Relaxed point defects in MgBeC (P63/mmc)

Each is one defect in a periodic cell, named by the atoms that it adds and removes. Nearby atoms may have rearranged, and its site needn't be the most stable one. Unless it was free, the lattice is the bulk crystal's, which may come from another functional.

One interstitial C atom (Be36C37Mg36, charge +3, atomic moments summing to 0.5 μB), loosely relaxed in r2SCAN:
109
Lattice="9.4802 0 0 4.7401 8.2101 0 0 0 13.1849" pbc="T T T"
Be 4.735 0.909 1.649
Be 1.661 0.95 1.648
Be 7.796 0.966 1.647
C 9.469 1.542 1.635
C 3.154 1.815 1.65
Be 3.159 3.641 1.646
Be 6.314 3.64 1.648
C 4.731 4.53 1.64
C 7.876 4.546 1.649
Be 4.74 6.249 1.649
Be 7.97 6.334 1.645
Be 11.048 6.373 1.648
C 9.474 7.303 1.644
C 12.799 7.377 1.649
C 14.18 8.161 1.649
C 6.298 1.818 1.656
Be 9.472 3.778 1.652
C 11.065 4.547 1.651
C 6.099 7.397 1.658
Mg 4.736 2.73 3.32
Mg 3.189 0.014 3.388
Mg 6.286 0.019 3.396
Mg 1.607 2.753 3.384
Mg 7.873 2.753 3.391
Mg 3.158 5.432 3.397
Mg 6.326 5.44 3.397
Mg 9.498 5.495 3.4
Mg 0.013 0.009 3.735
C 1.593 0.922 4.992
C 4.747 0.921 4.971
C 7.901 0.922 4.988
Be 3.167 1.828 4.992
Be 6.312 1.831 4.994
Be 9.48 1.883 5.034
C 3.168 3.654 4.964
C 6.331 3.656 4.962
C 9.49 3.666 4.972
Be 4.742 4.549 4.992
Be 7.905 4.562 5.001
Be 11.06 4.557 5.003
C 4.748 6.383 4.989
C 7.919 6.388 4.965
C 11.057 6.388 4.963
Be 6.37 7.266 5.035
Be 9.48 7.3 5.004
Be 12.596 7.271 5.026
Mg 3.174 0.015 6.638
Mg 6.314 0.013 6.637
Mg 1.599 2.74 6.638
Mg 4.741 2.736 6.622
Mg 7.887 2.742 6.639
Mg 3.171 5.462 6.637
Mg 6.317 5.458 6.64
Mg 9.484 5.475 6.632
Mg 0.003 0.001 6.657
Be 1.588 0.916 8.241
Be 4.745 0.925 8.241
Be 7.903 0.918 8.241
C 3.159 1.823 8.241
C 6.316 1.822 8.241
C 9.479 1.822 8.241
Be 3.175 3.648 8.241
Be 6.315 3.645 8.241
Be 9.485 3.65 8.242
C 4.739 4.556 8.241
C 7.895 4.556 8.241
C 11.062 4.557 8.241
Be 4.745 6.385 8.242
Be 7.904 6.39 8.241
Be 11.068 6.39 8.241
C 6.319 7.293 8.24
C 9.479 7.298 8.24
C 12.638 7.295 8.241
Mg 0.003 0.001 9.826
Mg 3.171 0.014 9.844
Mg 6.317 0.014 9.845
Mg 1.6 2.741 9.844
Mg 7.886 2.741 9.842
Mg 3.167 5.46 9.846
Mg 6.32 5.459 9.844
Mg 4.741 2.736 9.86
Mg 9.484 5.475 9.851
Be 9.478 1.882 11.444
Be 6.369 7.268 11.449
C 1.594 0.921 11.49
C 4.748 0.919 11.515
C 7.9 0.922 11.491
Be 3.167 1.828 11.49
Be 6.313 1.831 11.489
C 3.168 3.652 11.513
C 6.332 3.656 11.518
C 9.49 3.664 11.519
Be 4.741 4.548 11.488
Be 7.906 4.561 11.481
Be 11.06 4.558 11.481
C 4.749 6.381 11.495
C 7.919 6.388 11.509
C 11.06 6.385 11.519
Be 9.479 7.299 11.474
Be 12.597 7.27 11.456
Mg 0.011 0.012 12.746
Mg 3.194 0.016 13.093
Mg 6.282 0.018 13.085
Mg 1.604 2.749 13.098
Mg 7.878 2.753 13.09
Mg 3.161 5.431 13.085
Mg 6.322 5.435 13.085
Mg 9.498 5.492 13.082
Mg 4.736 2.731 13.161

One interstitial Mg atom (Be36C36Mg37, charge +2), loosely relaxed in r2SCAN:
109
Lattice="9.4802 0 0 4.7401 8.2101 0 0 0 13.1849" pbc="T T T"
Mg 1.576 0.9 1.039
C 6.31 1.837 1.519
C 4.751 4.542 1.531
Be 6.32 3.647 1.607
C 7.879 4.549 1.578
C 11.057 4.549 1.587
Be 11.061 6.381 1.563
C 9.472 7.295 1.581
C 12.642 7.294 1.566
Be 4.723 0.963 1.669
Be 7.909 0.961 1.664
Be 3.2 3.607 1.674
Be 9.444 3.615 1.682
Be 4.793 6.368 1.672
Be 7.85 6.371 1.685
C 3.185 1.834 2.146
C 9.435 1.839 2.118
C 6.315 7.252 2.138
Be 1.583 0.905 3.108
Mg 4.786 2.761 3.342
Mg 7.853 2.762 3.335
Mg 11.061 3.061 3.318
Mg 6.322 5.412 3.336
Mg 9.494 5.477 3.33
Mg 12.621 5.476 3.33
Mg 8.198 8.041 3.321
Mg 13.932 8.045 3.306
Mg 11.055 8.186 3.328
Be 3.152 1.816 4.805
Be 9.487 1.812 4.809
Be 6.317 7.3 4.8
C 1.589 0.914 4.908
C 6.323 3.647 4.9
C 4.764 0.89 4.981
C 7.893 0.894 4.966
Be 6.32 1.792 4.962
C 3.156 3.675 4.976
C 9.491 3.671 4.969
Be 4.717 4.569 4.96
Be 7.918 4.566 4.958
Be 11.057 4.6 5.03
C 4.721 6.382 4.963
C 7.932 6.379 4.972
C 11.067 6.384 4.991
Be 9.52 7.266 5.032
Be 12.601 7.269 5.028
Mg 0.022 0.006 6.522
Mg 3.141 0.009 6.52
Mg 1.585 2.707 6.521
Mg 4.723 2.722 6.542
Mg 7.917 2.722 6.545
Mg 6.32 5.489 6.541
Mg 6.324 0.022 6.61
Mg 3.184 5.456 6.61
Mg 9.455 5.451 6.61
Be 1.586 0.909 8.226
Be 4.732 0.909 8.183
Be 7.912 0.912 8.185
C 3.148 1.811 8.233
C 6.315 1.814 8.205
C 9.487 1.806 8.24
Be 3.159 3.636 8.183
Be 6.324 3.645 8.194
Be 9.489 3.631 8.185
C 4.736 4.549 8.205
C 7.898 4.55 8.206
C 11.054 4.548 8.215
Be 4.75 6.387 8.183
Be 7.894 6.394 8.182
Be 11.064 6.383 8.196
C 6.314 7.298 8.233
C 9.472 7.287 8.215
C 12.641 7.29 8.209
Mg 6.317 0.012 9.767
Mg 4.711 2.713 9.825
Mg 7.927 2.717 9.823
Mg 11.065 2.78 9.795
Mg 3.176 5.457 9.766
Mg 6.323 5.498 9.822
Mg 9.46 5.457 9.76
Mg 7.946 8.183 9.794
Mg 14.181 8.18 9.792
C 11.068 6.384 11.336
Be 6.321 1.814 11.427
Be 4.737 4.558 11.431
Be 7.901 4.557 11.441
Be 11.052 4.641 11.378
Be 9.552 7.241 11.374
Be 12.568 7.249 11.369
C 4.747 0.897 11.461
C 7.906 0.901 11.465
C 6.325 3.649 11.482
C 3.157 3.651 11.466
C 9.488 3.656 11.486
C 4.739 6.389 11.47
C 7.915 6.382 11.487
Be 3.153 1.813 11.594
Be 9.482 1.817 11.593
Be 6.321 7.295 11.595
C 1.587 0.911 11.98
Mg 11.058 3.062 12.948
Mg 8.188 8.04 12.946
Mg 13.932 8.041 12.945
Mg 4.832 2.785 13.097
Mg 7.817 2.777 13.105
Mg 6.316 5.377 13.106
Mg 6.321 0.047 13.17
Mg 3.209 5.446 13.173
Mg 9.43 5.441 13.177

One interstitial Be atom (Be37C36Mg36, charge +1, atomic moments summing to 0.4 μB), loosely relaxed in r2SCAN:
109
Lattice="9.4802 0 0 4.7401 8.2101 0 0 0 13.1849" pbc="T T T"
Mg 4.731 2.727 -0.001
Mg 9.469 5.459 0.016
Be 1.64 0.942 1.648
Be 4.735 0.898 1.649
Be 7.823 0.958 1.648
C 9.467 1.75 1.642
C 3.151 1.812 1.65
Be 3.152 3.644 1.645
Be 6.322 3.643 1.648
C 4.731 4.535 1.644
C 7.88 4.543 1.648
C 11.061 4.545 1.648
Be 4.744 6.282 1.646
Be 7.873 6.379 1.645
Be 11.075 6.384 1.648
C 6.256 7.309 1.649
C 9.474 7.295 1.648
C 12.679 7.311 1.648
C 6.301 1.814 1.651
Be 9.467 3.618 1.651
Be 14.21 8.195 1.651
Mg 4.731 2.727 3.298
Mg 7.909 2.763 3.344
Mg 11.05 2.76 3.34
Mg 6.35 5.466 3.345
Mg 9.467 5.462 3.28
Mg 12.621 5.456 3.34
Mg 7.916 8.188 3.338
Mg 11.035 8.198 3.337
Mg 0.009 0.01 3.795
C 3.164 3.659 4.946
C 1.592 0.926 5.017
C 4.745 0.922 4.951
C 7.899 0.927 5.015
Be 3.164 1.828 4.962
Be 6.315 1.829 4.963
C 6.332 3.66 4.953
C 9.49 3.673 4.997
Be 4.74 4.558 4.962
Be 7.91 4.568 4.987
Be 11.052 4.57 4.976
C 4.748 6.383 5.019
C 7.917 6.39 4.99
C 11.056 6.393 4.965
Be 6.376 7.265 5.05
Be 9.481 7.29 4.973
Be 12.586 7.268 5.038
Be 9.48 1.894 5.052
Mg 3.19 0.019 6.622
Mg 6.299 0.015 6.622
Mg 4.738 2.737 6.595
Mg 1.61 2.754 6.622
Mg 7.881 2.752 6.629
Mg 3.163 5.453 6.623
Mg 6.321 5.453 6.628
Mg 9.487 5.482 6.61
Mg 0.003 0.005 6.665
Be 1.595 0.921 8.242
Be 4.746 0.932 8.24
Be 7.898 0.921 8.242
C 3.163 1.827 8.242
C 6.314 1.825 8.241
C 9.479 1.823 8.24
Be 3.18 3.648 8.242
Be 6.311 3.645 8.241
Be 9.487 3.653 8.24
C 4.74 4.555 8.241
C 7.893 4.558 8.241
C 11.068 4.559 8.243
Be 4.744 6.381 8.242
Be 7.906 6.394 8.241
Be 11.07 6.392 8.241
C 6.318 7.295 8.241
C 9.483 7.305 8.238
C 12.638 7.297 8.241
Mg 0.004 0.002 9.818
Mg 3.188 0.017 9.862
Mg 6.304 0.012 9.861
Mg 4.74 2.736 9.886
Mg 7.883 2.748 9.854
Mg 1.609 2.752 9.859
Mg 3.163 5.452 9.859
Mg 6.322 5.452 9.854
Mg 9.49 5.477 9.872
Be 9.479 1.89 11.429
Be 6.379 7.262 11.434
Be 12.589 7.263 11.444
C 1.594 0.918 11.466
C 4.75 0.914 11.535
C 7.901 0.92 11.467
Be 3.164 1.824 11.521
Be 6.319 1.825 11.52
C 3.169 3.649 11.529
C 6.333 3.655 11.527
C 9.49 3.664 11.487
Be 4.741 4.553 11.52
Be 7.911 4.564 11.495
Be 11.055 4.564 11.505
C 4.75 6.379 11.467
C 7.923 6.384 11.49
C 11.061 6.381 11.516
Be 9.483 7.286 11.507
Mg 0.011 0.005 12.692
Mg 7.912 2.763 13.137
Mg 11.05 2.758 13.142
Mg 6.347 5.461 13.135
Mg 12.622 5.451 13.141
Mg 7.919 8.186 13.142
Mg 11.036 8.198 13.143

C in place of one Mg atom (Be36C37Mg35, charge -2), loosely relaxed in r2SCAN:
108
Lattice="9.4802 0 0 4.7401 8.2101 0 0 0 13.1849" pbc="T T T"
Mg 9.479 5.431 0.035
Mg 3.183 5.469 0.03
Mg 6.306 5.486 0.009
Mg 7.821 8.203 0.03
Mg 11.133 8.199 0.041
C 9.479 1.745 0.734
Be 1.426 0.867 1.556
Be 4.733 0.88 1.601
Be 8.021 0.877 1.578
C 3.134 1.797 1.561
C 6.32 1.796 1.584
Be 9.464 3.482 1.582
Be 3.14 3.609 1.589
Be 6.33 3.612 1.6
C 4.731 4.536 1.565
C 7.888 4.512 1.625
C 11.047 4.499 1.601
Be 11.057 6.349 1.647
Be 7.895 6.352 1.649
Be 4.735 6.488 1.579
C 9.475 7.261 1.617
C 6.341 7.235 1.73
C 12.603 7.245 1.724
C 9.472 1.758 2.221
Mg 9.473 5.378 3.245
Mg 3.166 5.46 3.248
Mg 6.306 5.466 3.249
Mg 7.841 8.201 3.227
Mg 11.095 8.196 3.239
Mg 1.605 2.711 3.328
Mg 4.736 2.704 3.269
Mg 7.867 2.728 3.332
Mg 4.75 8.138 3.374
C 4.745 0.891 4.901
Be 3.168 1.79 4.947
Be 6.307 1.791 4.945
C 3.162 3.633 4.912
C 6.32 3.633 4.921
Be 4.735 4.538 4.916
Be 7.898 4.555 4.95
Be 11.054 4.553 4.941
C 11.061 6.369 4.945
Be 9.475 7.269 4.904
C 1.596 0.892 5.032
C 7.892 0.893 5.026
Be 9.48 1.807 4.959
C 9.482 3.645 5.017
C 4.744 6.364 4.955
C 7.907 6.369 4.966
Be 6.337 7.269 4.963
Be 12.62 7.269 4.954
Mg 1.588 2.728 6.585
Mg 4.735 2.736 6.604
Mg 7.892 2.721 6.586
Mg 3.172 5.447 6.583
Mg 6.306 5.449 6.587
Mg 9.483 5.46 6.564
Mg 4.739 8.195 6.584
Mg 7.899 8.202 6.573
Mg 11.068 8.201 6.575
Be 1.594 0.921 8.241
Be 4.739 0.897 8.217
Be 7.894 0.918 8.249
C 3.168 1.813 8.191
C 6.312 1.812 8.214
Be 9.484 3.65 8.24
C 4.737 4.546 8.231
C 7.893 4.555 8.217
C 11.06 4.561 8.193
Be 4.744 6.394 8.227
Be 7.893 6.381 8.205
Be 11.074 6.378 8.204
C 6.317 7.289 8.216
C 9.479 7.282 8.219
C 12.642 7.29 8.221
C 9.479 1.823 8.292
Be 3.13 3.632 8.254
Be 6.345 3.631 8.255
Mg 4.74 2.72 9.833
Mg 3.194 5.497 9.85
Mg 9.48 5.511 9.818
Mg 9.504 0.062 9.881
Mg 6.308 5.497 9.85
Mg 7.887 8.184 9.879
Mg 11.072 8.18 9.863
Mg 8.013 2.716 9.975
Mg 10.92 2.68 10.018
C 1.647 0.872 11.444
C 4.751 0.917 11.423
C 9.483 3.9 11.42
C 4.753 6.338 11.419
C 7.823 0.854 11.494
Be 3.193 1.795 11.471
Be 6.326 1.798 11.488
C 3.162 3.647 11.472
C 6.344 3.646 11.517
Be 4.756 4.543 11.488
Be 11.104 4.627 11.476
Be 7.934 4.656 11.493
C 7.878 6.436 11.543
C 11.069 6.427 11.509
Be 9.497 7.327 11.541
Be 6.28 7.331 11.56
Be 12.776 7.325 11.581
Be 9.552 1.006 12.306
Mg 1.617 2.776 12.98
Mg 7.875 2.786 12.998
Mg 4.737 2.715 13.175

C in place of one Mg atom (Be36C37Mg35, charge -4), loosely relaxed in r2SCAN:
108
Lattice="9.4802 0 0 4.7401 8.2101 0 0 0 13.1849" pbc="T T T"
Mg 3.149 0.012 0.003
Mg 6.311 5.492 0.01
Mg 9.491 5.466 0.03
Mg 6.285 0.039 0.241
Mg 7.858 2.74 0.245
Be 8.57 0.513 0.951
Be 1.519 0.872 1.611
C 3.081 1.826 1.555
Be 3.125 3.671 1.587
C 4.694 4.614 1.595
Be 4.74 6.462 1.622
Be 4.647 0.997 1.692
Be 9.506 3.644 1.708
Be 6.209 3.683 1.695
C 7.88 4.553 1.684
C 11.032 4.568 1.743
Be 7.904 6.388 1.689
Be 11.082 6.362 1.703
C 12.636 7.232 1.74
C 9.474 7.309 1.702
C 9.526 1.846 1.757
C 6.105 1.945 1.829
C 6.341 7.275 1.79
Mg 6.416 0.112 3.127
Mg 7.847 2.569 3.12
Mg 9.43 0.029 3.267
Mg 1.59 2.71 3.266
Mg 4.699 2.763 3.336
Mg 3.185 5.47 3.264
Mg 6.306 5.508 3.302
Mg 9.486 5.47 3.323
Mg 7.863 8.195 3.301
C 7.901 0.914 4.908
Be 6.314 1.818 4.93
Be 9.47 1.836 4.914
C 3.17 3.645 4.928
Be 7.896 4.516 4.913
Be 11.066 4.549 4.943
C 7.912 6.381 4.946
Be 6.307 7.298 4.939
Be 9.507 7.311 4.919
Be 12.621 7.29 4.917
C 1.587 0.91 4.966
C 4.734 0.913 4.985
Be 3.154 1.807 4.965
C 6.318 3.655 4.98
C 9.491 3.657 4.984
Be 4.745 4.566 4.961
C 4.747 6.386 4.959
C 11.064 6.373 4.988
Mg 1.577 2.727 6.593
Mg 4.755 2.727 6.605
Mg 7.91 2.726 6.583
Mg 3.162 5.472 6.592
Mg 6.344 5.46 6.582
Mg 9.485 5.468 6.563
Mg 4.741 8.205 6.577
Mg 7.917 8.189 6.588
Mg 11.07 8.194 6.583
C 9.504 1.813 8.139
C 12.651 7.265 8.131
Be 1.613 0.916 8.224
Be 4.75 0.909 8.233
Be 7.915 0.901 8.232
C 3.178 1.81 8.225
C 6.32 1.813 8.166
Be 6.329 3.643 8.233
Be 9.513 3.639 8.235
C 4.751 4.536 8.203
Be 4.751 6.354 8.215
Be 11.086 6.359 8.229
C 6.336 7.277 8.22
Be 3.182 3.637 8.275
C 7.915 4.547 8.262
C 11.074 4.539 8.256
Be 7.92 6.373 8.263
C 9.494 7.274 8.262
Mg 4.803 8.176 9.83
Mg 7.933 2.758 9.866
Mg 6.331 5.478 9.941
Mg 9.516 5.457 9.929
Mg 7.905 8.203 9.941
Mg 11.058 8.169 9.87
Mg 4.835 2.689 9.953
Mg 11.029 2.691 9.964
Mg 12.665 5.525 9.968
C 7.952 0.888 10.93
C 1.641 0.918 11.44
C 4.774 6.344 11.445
Be 3.185 1.814 11.535
C 3.191 3.643 11.55
C 6.362 3.639 11.546
Be 4.771 4.55 11.533
C 4.785 0.894 11.566
Be 6.483 1.734 11.602
Be 9.403 1.673 11.618
C 9.498 3.645 11.586
Be 7.922 4.528 11.599
Be 11.083 4.547 11.583
C 7.915 6.389 11.638
C 11.082 6.388 11.585
Be 9.514 7.297 11.606
Be 6.24 7.352 11.615
Be 12.726 7.435 11.62
C 7.96 0.879 12.454
Mg 10.995 2.648 13.159
Mg 4.77 2.717 13.17
Mg 12.689 5.576 13.158

C in place of one Mg atom (Be36C37Mg35, charge -3, atomic moments summing to 0.6 μB), loosely relaxed in r2SCAN:
108
Lattice="9.4802 0 0 4.7401 8.2101 0 0 0 13.1849" pbc="T T T"
Mg 6.411 0.003 0.033
Mg 9.478 5.429 0.033
Mg 3.18 5.475 0.015
Mg 6.305 5.485 0.002
Mg 7.805 8.208 0.028
C 9.476 1.74 0.726
Be 1.421 0.892 1.561
Be 4.738 0.88 1.599
Be 8.056 0.894 1.566
C 3.147 1.801 1.582
C 6.315 1.802 1.59
Be 9.475 3.467 1.581
Be 3.146 3.613 1.587
Be 6.332 3.613 1.591
C 4.733 4.539 1.557
C 7.891 4.513 1.628
C 11.054 4.504 1.606
Be 7.893 6.352 1.648
Be 11.06 6.353 1.646
Be 4.736 6.489 1.573
C 9.474 7.26 1.619
C 6.341 7.241 1.729
C 12.606 7.244 1.725
C 9.477 1.761 2.239
Mg 9.476 5.37 3.234
Mg 3.164 5.464 3.242
Mg 6.308 5.467 3.242
Mg 7.84 8.208 3.217
Mg 11.11 8.205 3.221
Mg 1.612 2.713 3.317
Mg 4.735 2.698 3.261
Mg 7.867 2.716 3.318
Mg 4.743 8.142 3.363
C 4.745 0.891 4.907
Be 3.169 1.789 4.948
Be 6.306 1.791 4.947
C 3.164 3.633 4.917
C 6.322 3.633 4.92
Be 4.737 4.536 4.916
Be 7.9 4.552 4.949
Be 11.054 4.551 4.942
C 11.062 6.368 4.95
Be 9.478 7.269 4.9
C 1.599 0.891 5.038
C 7.891 0.892 5.035
Be 9.479 1.804 4.958
C 9.484 3.643 5.016
C 4.745 6.364 4.954
C 7.909 6.368 4.969
Be 6.337 7.27 4.96
Be 12.62 7.27 4.953
Mg 1.588 2.727 6.589
Mg 4.738 2.734 6.607
Mg 7.896 2.722 6.591
Mg 3.168 5.446 6.587
Mg 6.312 5.446 6.59
Mg 9.484 5.457 6.567
Mg 4.739 8.197 6.588
Mg 7.897 8.2 6.578
Mg 11.069 8.2 6.578
Be 1.597 0.921 8.246
Be 4.743 0.897 8.222
C 3.168 1.811 8.19
C 6.309 1.812 8.208
Be 9.487 3.649 8.243
C 4.736 4.543 8.233
C 7.894 4.556 8.216
C 11.06 4.56 8.204
Be 4.744 6.394 8.231
Be 7.893 6.381 8.209
Be 11.076 6.38 8.206
C 6.316 7.286 8.213
C 9.479 7.281 8.233
C 12.639 7.287 8.213
Be 7.895 0.919 8.254
C 9.479 1.821 8.287
Be 3.133 3.631 8.254
Be 6.35 3.631 8.256
Mg 4.739 2.718 9.844
Mg 9.481 5.518 9.827
Mg 9.495 0.057 9.894
Mg 3.194 5.494 9.861
Mg 6.301 5.496 9.863
Mg 7.89 8.183 9.895
Mg 11.073 8.184 9.884
Mg 8.014 2.706 9.995
Mg 10.931 2.68 10.024
C 1.639 0.876 11.433
C 4.751 0.922 11.444
C 7.842 0.873 11.444
C 9.483 3.904 11.405
C 4.752 6.346 11.396
Be 3.181 1.78 11.48
Be 6.315 1.788 11.482
C 3.162 3.643 11.482
C 6.339 3.646 11.502
Be 4.747 4.547 11.491
Be 7.917 4.647 11.494
Be 11.088 4.628 11.486
C 11.078 6.429 11.544
C 7.883 6.432 11.555
Be 6.271 7.322 11.556
Be 9.486 7.322 11.567
Be 12.746 7.316 11.563
Be 9.515 1.026 12.26
Mg 1.61 2.759 12.983
Mg 7.876 2.764 12.987
Mg 4.739 2.711 13.164

C in place of one Be atom (Be35C37Mg36, charge +2), relaxed in r2SCAN:
108
Lattice="9.4802 0 0 4.7401 8.2101 0 0 0 13.1849" pbc="T T T"
Be 1.591 0.909 1.616
Be 4.743 0.923 1.615
Be 7.897 0.913 1.617
C 9.476 1.818 1.634
Be 3.172 3.657 1.633
Be 6.315 3.655 1.634
Be 9.481 3.658 1.617
C 4.736 4.551 1.633
Be 4.743 6.374 1.631
Be 7.895 6.384 1.615
Be 11.074 6.382 1.615
C 9.477 7.291 1.622
C 3.157 1.821 1.655
C 6.314 1.82 1.658
C 7.898 4.56 1.659
C 11.053 4.556 1.653
C 6.314 7.292 1.651
C 12.638 7.295 1.654
Mg 9.482 0.011 3.203
Mg 7.912 2.731 3.202
Mg 11.05 2.729 3.195
Mg 9.481 5.52 3.22
Mg 7.941 8.189 3.219
Mg 11.023 8.188 3.217
Mg 4.741 2.724 3.292
Mg 6.333 5.477 3.286
Mg 12.63 5.479 3.289
C 4.747 0.905 4.94
C 1.368 1.048 4.936
C 8.118 1.041 4.941
C 9.484 1.825 4.94
Be 3.103 1.883 4.941
Be 6.369 1.875 4.943
C 9.489 3.395 4.947
C 3.169 3.656 4.941
C 6.326 3.655 4.94
Be 7.872 4.498 4.944
Be 11.083 4.483 4.942
Be 4.741 4.561 4.942
C 4.747 6.388 4.942
C 7.918 6.398 4.943
C 11.058 6.397 4.942
Be 6.253 7.303 4.938
Be 9.482 7.298 4.941
Be 12.708 7.312 4.941
Mg 4.739 2.725 6.591
Mg 6.329 5.479 6.596
Mg 12.632 5.478 6.593
Mg 9.481 0.012 6.677
Mg 7.912 2.73 6.682
Mg 11.05 2.73 6.686
Mg 9.483 5.518 6.663
Mg 7.942 8.187 6.665
Mg 11.025 8.188 6.665
C 3.154 1.82 8.227
C 6.317 1.818 8.231
C 9.478 1.819 8.248
Be 3.173 3.657 8.249
C 7.894 4.557 8.23
C 11.055 4.555 8.228
Be 4.741 6.376 8.248
C 6.317 7.29 8.223
C 12.635 7.294 8.223
Be 1.591 0.907 8.266
Be 4.742 0.925 8.268
Be 7.9 0.911 8.266
Be 6.314 3.654 8.252
Be 9.481 3.658 8.266
C 4.735 4.557 8.251
Be 7.896 6.384 8.269
Be 11.074 6.38 8.268
C 9.478 7.293 8.26
Mg 0.001 0 9.905
Mg 6.319 -0.001 9.908
Mg 1.582 2.737 9.905
Mg 4.74 2.744 9.902
Mg 7.902 2.734 9.903
Mg 3.168 5.468 9.901
Mg 6.315 5.471 9.903
Mg 9.483 5.477 9.908
Mg 7.905 8.208 9.909
C 1.588 0.916 11.535
C 4.746 0.917 11.533
C 7.907 0.917 11.534
Be 3.159 1.825 11.534
Be 6.318 1.822 11.535
Be 9.48 1.823 11.533
C 3.166 3.654 11.534
C 6.327 3.654 11.538
C 9.487 3.654 11.533
Be 4.739 4.558 11.534
Be 7.899 4.56 11.532
Be 11.06 4.558 11.532
C 4.747 6.389 11.531
C 7.906 6.39 11.534
C 11.068 6.39 11.536
Be 6.319 7.295 11.536
Be 9.481 7.296 11.533
Be 12.639 7.296 11.533
Mg 0 0.001 13.163
Mg 1.582 2.736 13.164
Mg 4.741 2.745 13.166
Mg 7.901 2.735 13.164
Mg 3.167 5.469 13.166
Mg 6.315 5.468 13.165
Mg 9.483 5.478 13.157
Mg 7.905 8.209 13.16
Mg 11.06 8.209 13.161

C in place of one Be atom (Be35C37Mg36, charge +1, atomic moments summing to 0.4 μB), loosely relaxed in r2SCAN:
108
Lattice="9.4802 0 0 4.7401 8.2101 0 0 0 13.1849" pbc="T T T"
Be 1.591 0.908 1.616
Be 4.741 0.921 1.617
Be 7.897 0.911 1.623
C 3.156 1.82 1.643
C 6.314 1.819 1.645
C 9.477 1.817 1.638
Be 3.167 3.655 1.642
Be 6.32 3.652 1.642
Be 9.48 3.658 1.619
C 4.736 4.554 1.644
C 7.896 4.557 1.638
C 11.053 4.555 1.641
Be 4.741 6.378 1.64
Be 7.893 6.384 1.614
Be 11.075 6.38 1.618
C 6.314 7.291 1.633
C 9.478 7.291 1.628
C 12.638 7.293 1.639
Mg 9.485 0.037 3.231
Mg 7.936 2.721 3.228
Mg 11.023 2.716 3.222
Mg 9.483 5.505 3.228
Mg 7.927 8.194 3.226
Mg 11.035 8.193 3.227
Mg 4.744 2.726 3.298
Mg 6.331 5.479 3.294
Mg 12.633 5.481 3.296
C 4.749 0.905 4.943
C 1.402 1.03 4.94
C 8.09 1.026 4.942
C 9.487 1.827 4.942
Be 3.1 1.873 4.941
Be 6.378 1.862 4.942
C 9.489 3.435 4.944
C 3.169 3.658 4.94
C 6.33 3.654 4.938
Be 7.893 4.5 4.94
Be 11.07 4.486 4.942
Be 4.742 4.56 4.941
C 4.747 6.391 4.942
C 7.92 6.401 4.942
C 11.061 6.399 4.939
Be 6.263 7.321 4.942
Be 9.484 7.298 4.941
Be 12.702 7.329 4.941
Mg 4.743 2.726 6.584
Mg 6.329 5.479 6.588
Mg 12.635 5.481 6.587
Mg 9.484 0.036 6.651
Mg 7.936 2.72 6.655
Mg 11.025 2.716 6.66
Mg 9.481 5.503 6.655
Mg 7.93 8.196 6.657
Mg 11.034 8.196 6.655
C 3.154 1.821 8.241
C 6.314 1.818 8.242
C 9.478 1.819 8.243
Be 3.169 3.655 8.24
Be 6.318 3.651 8.243
C 4.738 4.555 8.238
C 7.894 4.559 8.248
C 11.053 4.554 8.241
Be 4.74 6.38 8.241
C 6.313 7.29 8.244
C 12.636 7.294 8.238
Be 1.591 0.906 8.264
Be 4.74 0.925 8.265
Be 7.898 0.912 8.26
Be 9.48 3.658 8.268
Be 7.896 6.384 8.269
Be 11.072 6.38 8.266
C 9.479 7.293 8.254
Mg 3.163 0 9.905
Mg 6.319 0.001 9.904
Mg 1.584 2.736 9.901
Mg 4.742 2.745 9.896
Mg 7.894 2.737 9.898
Mg 3.171 5.469 9.893
Mg 6.312 5.467 9.895
Mg 9.48 5.475 9.907
Mg 4.74 8.203 9.897
C 1.587 0.916 11.533
C 4.745 0.916 11.535
C 7.905 0.916 11.534
Be 3.161 1.825 11.535
Be 6.315 1.823 11.535
Be 9.478 1.82 11.533
C 3.167 3.654 11.534
C 6.326 3.653 11.536
C 9.486 3.652 11.535
Be 4.739 4.558 11.534
Be 7.896 4.561 11.534
Be 11.061 4.559 11.532
C 4.745 6.388 11.532
C 7.907 6.391 11.534
C 11.067 6.389 11.533
Be 6.318 7.292 11.533
Be 9.48 7.295 11.533
Be 12.638 7.294 11.532
Mg 1.583 2.739 13.168
Mg 4.742 2.747 13.173
Mg 7.895 2.738 13.172
Mg 3.17 5.469 13.173
Mg 6.311 5.467 13.174
Mg 9.482 5.474 13.161
Mg 4.739 8.202 13.168
Mg 7.902 8.207 13.162
Mg 11.062 8.208 13.164
